Relaxed structures from a DFT study of Si on Zn's site next to a vacancy of Zn in ZnO (P63mc)

They can include metastable forms, forms that only their symmetry keeps from distorting, and reference structures, such as a clean host or a free molecule. Many lattices were held, and may come from another functional. Learned potentials proposed many of the starting structures, and made any amorphous part.

A supercell with the defect (70 O, 1 Si and 68 Zn atoms, charge +1, net moment 1 μB), relaxed in HSE06:
139
Lattice="0 11.2078 -5.2115 8.0885 -8.4059 -5.2115 -8.0885 -8.4059 -5.2115" pbc="T T T"
O -0.011 -3.731 -13.66
O -0.032 -9.015 -13.57
O 1.186 -6.57 -13.629
Zn -3.232 -1.879 -13.058
Si -0.048 -7.437 -13.042
Zn 1.584 -4.696 -13.021
Zn -1.61 -4.629 -13.03
Zn -0.006 -1.857 -13.034
Zn 3.209 -1.881 -13.04
O -0.036 -7.456 -11.374
O 1.607 -10.257 -11.059
O -1.615 -10.243 -11.057
O -3.24 -7.47 -11.051
O -1.62 -4.674 -11.073
O 1.597 -4.669 -11.061
O -3.223 -1.87 -11.092
O -0.002 -1.868 -11.058
O 3.225 -1.881 -11.059
O -4.875 0.946 -11.052
O -1.617 0.933 -11.067
O 1.61 0.934 -11.06
O 0.001 -13.073 -11.044
O 4.86 0.931 -11.024
O 3.258 -7.467 -10.891
Zn 1.698 -6.527 -10.479
Zn -3.255 1.853 -10.523
Zn 3.224 1.886 -10.459
Zn 6.478 1.852 -10.481
Zn 0.008 -14.938 -10.427
Zn -1.614 -12.135 -10.432
Zn 1.62 -12.13 -10.432
Zn 0.012 -9.356 -10.442
Zn -1.66 -6.507 -10.434
Zn -3.24 -3.709 -10.409
Zn -0.008 -3.724 -10.415
Zn 3.222 -3.743 -10.414
Zn -4.831 -0.927 -10.391
Zn -1.624 -0.939 -10.43
Zn 1.611 -0.932 -10.429
Zn 4.833 -0.947 -10.438
Zn -6.476 1.838 -10.388
Zn -0.002 1.862 -10.422
O -1.618 -12.132 -8.46
O 1.609 -12.14 -8.453
O -0.003 -9.315 -8.492
O -1.603 -6.551 -8.489
O 1.579 -6.541 -8.491
O -4.815 -1.011 -8.502
O -1.595 -0.947 -8.452
O 4.847 -0.936 -8.453
O 3.264 1.877 -8.463
O -3.002 1.994 -8.533
O 4.865 4.633 -8.471
O 3.239 -9.365 -8.438
O -3.241 -9.331 -8.431
O -4.861 -6.515 -8.43
O 4.887 -6.514 -8.414
O -3.217 -3.751 -8.443
O -6.499 -3.674 -8.426
O 0.002 -3.744 -8.446
O 3.236 -3.742 -8.442
O 6.497 -3.678 -8.43
O 1.622 -0.928 -8.448
O 0.008 1.869 -8.44
O -4.892 4.623 -8.442
O -1.623 4.663 -8.423
O 1.62 4.666 -8.449
O 6.628 1.708 -8.34
Zn 3.235 -7.469 -7.904
Zn -4.864 -10.284 -7.829
Zn -1.61 -10.269 -7.837
Zn 1.618 -10.266 -7.834
Zn 4.843 -10.288 -7.821
Zn -3.238 -7.451 -7.829
Zn 0.003 -7.467 -7.8
Zn -1.615 -4.675 -7.814
Zn 1.616 -4.689 -7.826
Zn 4.869 -4.654 -7.821
Zn -4.862 -4.626 -7.822
Zn 0.011 -1.884 -7.811
Zn 3.22 -1.882 -7.818
Zn -6.36 -1.792 -7.8
Zn -3.251 -1.84 -7.815
Zn 6.44 -1.844 -7.802
Zn -1.538 0.862 -7.763
Zn 1.637 0.938 -7.823
Zn 4.8 0.895 -7.799
Zn 0.011 3.736 -7.801
Zn 3.233 3.743 -7.81
Zn -3.257 3.817 -7.756
Zn -1.611 6.544 -7.802
Zn 1.623 6.533 -7.817
O 3.227 -7.467 -5.888
O -0.002 9.341 -5.855
O -6.468 -7.504 -5.801
O -3.233 -7.469 -5.844
O -0.007 -7.478 -5.832
O 6.476 -7.492 -5.8
O -4.858 -4.672 -5.835
O -1.614 -4.688 -5.835
O 1.616 -4.676 -5.847
O 4.86 -4.658 -5.839
O -3.217 -1.892 -5.828
O 0.005 -1.871 -5.831
O 3.238 -1.865 -5.841
O -1.59 0.932 -5.817
O 1.629 0.943 -5.845
O 0.013 3.74 -5.824
O 3.236 3.748 -5.834
O -3.226 3.75 -5.813
O -1.602 6.55 -5.803
O 1.603 6.556 -5.832
Zn 4.834 -6.537 -5.252
Zn -4.823 -0.904 -5.252
Zn 0.011 7.493 -5.26
Zn -4.855 -6.536 -5.222
Zn -1.616 -6.542 -5.197
Zn 1.623 -6.543 -5.223
Zn -3.231 -3.745 -5.207
Zn 0.001 -3.743 -5.216
Zn 3.228 -3.739 -5.223
Zn -1.622 -0.945 -5.195
Zn 1.617 -0.926 -5.219
Zn 4.837 -0.935 -5.191
Zn -3.237 1.851 -5.215
Zn 0.018 1.873 -5.186
Zn 3.223 1.887 -5.194
Zn -1.6 4.668 -5.198
Zn 1.626 4.693 -5.193
O -3.241 -3.765 -3.215
O 0 -3.744 -3.229
O 3.235 -3.743 -3.242
O -1.622 -0.937 -3.21
O 1.621 -0.925 -3.238
O 0.012 1.875 -3.205
Zn 0.008 -1.867 -2.636
Zn -1.611 0.934 -2.594
Zn 1.626 0.931 -2.58
Zn 0.011 3.748 -2.596
